Relaxed crystal structures

PbY3N2 (P63/mmc), relaxed in r2SCAN:
{"group": "P6_3/mmc", "cell": {"a": 3.531, "c": 21.064}, "sites": [["Pb", "2b", 0, 0, 0.25], ["Y", "2a", 0, 0, 0], ["Y", "4f", "1/3", "2/3", 0.1275], ["N", "4f", "1/3", "2/3", 0.5692]]}
